Relaxed structures: I41md TaAs(103) on Fm-3m CaS(100)

5 cells of TaAs(103) on 8 of CaS(100), with [3-1-1] along [011]; the film is strained by +0.9% and −4.3% in the plane and +1.5% along its normal. The learned potential PET-MAD placed the film on the substrate, for up to three pairs of terminations. DFT then relaxed up to 6 Å on each side of the interface, with the rest of the substrate held and the rest of the film rigid, and the same atoms of each slab alone.

The interface (50 As, 56 Ca, 56 S and 50 Ta atoms), relaxed in r2SCAN+rVV10:
212
Lattice="-8.0386 0 0 -4.0193 -16.0772 0 0 0 44.8" pbc="T T F"
S -10.045 -14.069 6.708
S -6.026 -14.069 6.708
S -10.045 -10.05 6.708
S -6.026 -10.05 6.708
S -6.026 -6.031 6.708
S -2.006 -6.031 6.708
S -6.026 -2.012 6.708
S -2.006 -2.012 6.708
Ca -8.035 -12.061 6.79
Ca -4.016 -12.061 6.79
Ca -8.035 -8.041 6.79
Ca -4.016 -8.041 6.79
Ca -8.035 -4.022 6.79
Ca -4.016 -4.022 6.79
Ca -8.035 -0.003 6.79
Ca -4.016 -0.003 6.79
Ca -10.046 -14.068 9.549
Ca -6.027 -14.068 9.549
Ca -10.046 -10.049 9.549
Ca -6.027 -10.049 9.549
Ca -6.027 -6.03 9.549
Ca -2.007 -6.03 9.549
Ca -6.027 -2.01 9.549
Ca -2.007 -2.01 9.549
S -8.038 -12.058 9.583
S -4.019 -12.058 9.583
S -8.038 -8.039 9.583
S -4.019 -8.039 9.583
S -8.038 -4.02 9.583
S -4.019 -4.02 9.583
S -4.019 -0.001 9.583
S 0 -0.001 9.583
S -10.048 -14.067 12.406
S -6.029 -14.067 12.406
Ca -8.039 -12.058 12.406
Ca -4.019 -12.058 12.406
S -10.048 -10.048 12.406
S -6.029 -10.048 12.406
Ca -8.039 -8.039 12.406
Ca -4.019 -8.039 12.406
S -6.029 -6.029 12.406
S -2.01 -6.029 12.406
Ca -8.039 -4.019 12.406
Ca -4.019 -4.019 12.406
S -6.029 -2.01 12.406
S -2.01 -2.01 12.406
Ca -4.019 0 12.406
Ca 0 0 12.406
Ca -10.048 -14.067 15.248
Ca -6.029 -14.067 15.248
S -8.039 -12.058 15.248
S -4.019 -12.058 15.248
Ca -10.048 -10.048 15.248
Ca -6.029 -10.048 15.248
S -8.039 -8.039 15.248
S -4.019 -8.039 15.248
Ca -6.029 -6.029 15.248
Ca -2.01 -6.029 15.248
S -8.039 -4.019 15.248
S -4.019 -4.019 15.248
Ca -6.029 -2.01 15.248
Ca -2.01 -2.01 15.248
S -4.019 0 15.248
S 0 0 15.248
S -10.048 -14.067 18.09
S -6.029 -14.067 18.09
Ca -8.039 -12.058 18.09
Ca -4.019 -12.058 18.09
S -10.048 -10.048 18.09
S -6.029 -10.048 18.09
Ca -8.039 -8.039 18.09
Ca -4.019 -8.039 18.09
S -6.029 -6.029 18.09
S -2.01 -6.029 18.09
Ca -8.039 -4.019 18.09
Ca -4.019 -4.019 18.09
S -6.029 -2.01 18.09
S -2.01 -2.01 18.09
Ca -4.019 0 18.09
Ca 0 0 18.09
S -8.048 -16.044 20.934
S -4.054 -16.035 20.9
Ca -10.046 -14.061 20.928
Ca -6.07 -14.071 20.924
S -4.069 -12.058 20.936
Ca -6.037 -10.052 20.897
Ca -10.014 -10.047 20.916
S -4.025 -8.082 20.925
Ca -6.022 -6.028 20.94
Ca -1.983 -6.029 20.879
S -8.033 -4.012 20.907
S -4.016 -4.025 20.892
Ca -6.035 -2.012 20.914
Ca -2.025 -2.007 20.89
S -8.002 -12.056 21.015
S -7.992 -8.073 20.965
S -9.993 -10.033 23.646
S -1.917 -6.009 23.585
S -2.079 -1.916 23.609
S -10.123 -14.082 23.691
Ca -3.959 -12.053 23.7
Ca -3.909 -7.993 23.728
S -5.954 -6.061 23.718
Ca -4.004 -3.997 23.713
S -6.063 -2.026 23.677
Ca -8.039 -0.038 23.688
Ca -8.004 -4.006 23.771
Ca -4.151 -0.018 23.813
Ca -7.994 -7.997 23.897
Ca -8.175 -12.061 24.012
S -6.215 -14.027 24.23
S -5.956 -10.157 24.351
As -1.748 -3.233 26.445
As -4.145 -12.731 26.522
As -3.319 -9.46 26.478
As -2.573 -6.326 26.487
As -0.885 -0.025 26.502
Ta -6.324 -14.051 26.912
Ta -5.559 -10.644 26.919
As -8.892 -13.527 26.996
As -8.133 -10.284 27.008
As -7.2 -7.092 27.007
As -6.362 -3.924 27.012
As -5.573 -0.69 27.027
Ta -4.654 -7.497 27.338
Ta -3.03 -1.227 27.292
Ta -3.848 -4.37 27.385
Ta -11.071 -14.742 27.773
Ta -10.304 -11.484 27.782
Ta -9.474 -8.249 27.807
Ta -8.655 -5.104 27.802
Ta -7.825 -1.937 27.806
As -6.321 -12.296 28.906
As -7.12 -15.463 29.021
As -5.559 -9.124 29.067
As -4.777 -5.855 29.217
As -3.956 -2.629 29.185
Ta -8.572 -13.464 29.644
As -11.114 -13.027 29.719
Ta -7.789 -10.297 29.655
As -10.322 -9.811 29.735
Ta -6.994 -7.076 29.686
Ta -6.194 -3.823 29.698
As -8.725 -3.379 29.738
Ta -5.359 -0.587 29.668
As -7.9 -0.157 29.72
As -9.527 -6.588 29.751
Ta -5.319 -14.2 30.378
Ta -4.526 -11.03 30.396
Ta -3.721 -7.816 30.408
Ta -2.905 -4.573 30.431
Ta -2.097 -1.337 30.393
As -9.373 -15.011 31.675
As -8.569 -11.796 31.675
As -7.765 -8.58 31.675
As -6.961 -5.365 31.675
As -6.157 -2.149 31.675
As -6.132 -15.741 32.349
Ta -10.808 -12.996 32.324
As -5.328 -12.526 32.349
Ta -10.004 -9.78 32.324
As -4.524 -9.31 32.349
Ta -9.2 -6.565 32.324
As -3.72 -6.095 32.349
Ta -8.396 -3.349 32.324
As -2.916 -2.879 32.349
Ta -7.592 -0.134 32.324
Ta -7.554 -13.727 33.014
Ta -6.75 -10.511 33.014
Ta -5.946 -7.296 33.014
Ta -5.142 -4.081 33.014
Ta -4.338 -0.865 33.014
As -11.592 -14.531 34.31
As -10.789 -11.315 34.31
As -9.985 -8.1 34.31
As -9.181 -4.885 34.31
As -8.377 -1.669 34.31
As -8.449 -15.223 34.907
As -7.645 -12.008 34.907
As -6.841 -8.792 34.907
As -6.037 -5.577 34.907
As -5.233 -2.361 34.907
Ta -5.838 -15.716 34.955
Ta -5.034 -12.501 34.955
Ta -4.231 -9.285 34.955
Ta -3.427 -6.07 34.955
Ta -2.623 -2.854 34.955
Ta -9.904 -13.219 35.897
Ta -9.1 -10.003 35.897
Ta -8.296 -6.788 35.897
Ta -7.492 -3.572 35.897
Ta -6.689 -0.357 35.897
As -5.972 -13.991 36.927
As -5.168 -10.776 36.927
As -4.364 -7.56 36.927
As -3.56 -4.345 36.927
As -2.756 -1.129 36.927
Ta -8.18 -15.179 37.363
Ta -7.376 -11.964 37.363
Ta -6.572 -8.748 37.363
Ta -5.768 -5.533 37.363
Ta -4.964 -2.318 37.363
Ta -4.701 -15.991 37.709
Ta -3.897 -12.776 37.709
Ta -3.093 -9.56 37.709
Ta -2.289 -6.345 37.709
Ta -1.485 -3.13 37.709
As -10.506 -14.833 38.153
As -9.702 -11.617 38.153
As -8.898 -8.402 38.153
As -8.094 -5.186 38.153
As -7.29 -1.971 38.153

The strained slab of I41md TaAs(103) alone (50 As and 50 Ta atoms), relaxed in r2SCAN+rVV10:
100
Lattice="-8.0386 0 0 -4.0193 -16.0772 0 0 0 25.6" pbc="T T F"
As -4.994 -15.998 6.882
As -4.191 -12.782 6.884
As -3.386 -9.566 6.883
As -2.583 -6.351 6.883
As -1.779 -3.135 6.884
As -8.814 -13.545 7.513
As -8.01 -10.329 7.513
As -7.206 -7.114 7.513
As -6.403 -3.899 7.513
As -5.598 -0.683 7.513
Ta -6.265 -14.003 7.803
Ta -5.461 -10.785 7.803
Ta -4.657 -7.571 7.803
Ta -3.853 -4.356 7.803
Ta -3.049 -1.138 7.803
Ta -11.098 -14.738 8.247
Ta -10.294 -11.522 8.247
Ta -9.49 -8.306 8.247
Ta -8.687 -5.091 8.247
Ta -7.883 -1.876 8.247
As -7.172 -15.499 9.652
As -6.368 -12.284 9.651
As -5.564 -9.068 9.651
As -4.76 -5.853 9.651
As -3.956 -2.637 9.651
Ta -8.607 -13.476 10.181
As -11.133 -13.027 10.205
Ta -7.803 -10.261 10.18
As -10.329 -9.812 10.205
Ta -6.999 -7.045 10.18
As -9.525 -6.596 10.205
Ta -6.195 -3.83 10.181
As -8.722 -3.381 10.205
Ta -5.391 -0.615 10.18
As -7.918 -0.165 10.205
Ta -5.317 -14.227 10.911
Ta -4.513 -11.012 10.911
Ta -3.709 -7.796 10.911
Ta -2.906 -4.581 10.911
Ta -2.102 -1.365 10.911
As -9.386 -15.01 12.175
As -8.582 -11.794 12.175
As -7.778 -8.579 12.175
As -6.974 -5.364 12.175
As -6.17 -2.148 12.175
As -6.145 -15.74 12.849
Ta -10.821 -12.994 12.824
As -5.341 -12.524 12.849
Ta -10.017 -9.779 12.824
As -4.537 -9.309 12.849
Ta -9.213 -6.563 12.824
As -3.733 -6.094 12.849
Ta -8.409 -3.348 12.824
As -2.929 -2.878 12.849
Ta -7.605 -0.133 12.824
Ta -7.567 -13.726 13.514
Ta -6.763 -10.51 13.514
Ta -5.959 -7.295 13.514
Ta -5.155 -4.079 13.514
Ta -4.351 -0.864 13.514
As -11.606 -14.529 14.81
As -10.802 -11.314 14.81
As -9.998 -8.099 14.81
As -9.194 -4.883 14.81
As -8.39 -1.668 14.81
As -8.462 -15.222 15.407
As -7.658 -12.006 15.407
As -6.854 -8.791 15.407
As -6.05 -5.576 15.407
As -5.246 -2.36 15.407
Ta -5.851 -15.715 15.455
Ta -5.048 -12.499 15.455
Ta -4.244 -9.284 15.455
Ta -3.44 -6.069 15.455
Ta -2.636 -2.853 15.455
Ta -9.917 -13.217 16.397
Ta -9.113 -10.002 16.397
Ta -8.309 -6.786 16.397
Ta -7.506 -3.571 16.397
Ta -6.702 -0.355 16.397
As -5.985 -13.99 17.427
As -5.181 -10.774 17.427
As -4.377 -7.559 17.427
As -3.574 -4.344 17.427
As -2.77 -1.128 17.427
Ta -8.193 -15.178 17.863
Ta -7.389 -11.963 17.863
Ta -6.585 -8.747 17.863
Ta -5.781 -5.532 17.863
Ta -4.977 -2.316 17.863
Ta -4.714 -15.99 18.209
Ta -3.91 -12.774 18.209
Ta -3.106 -9.559 18.209
Ta -2.302 -6.344 18.209
Ta -1.498 -3.128 18.209
As -10.519 -14.831 18.653
As -9.715 -11.616 18.653
As -8.911 -8.401 18.653
As -8.107 -5.185 18.653
As -7.303 -1.97 18.653
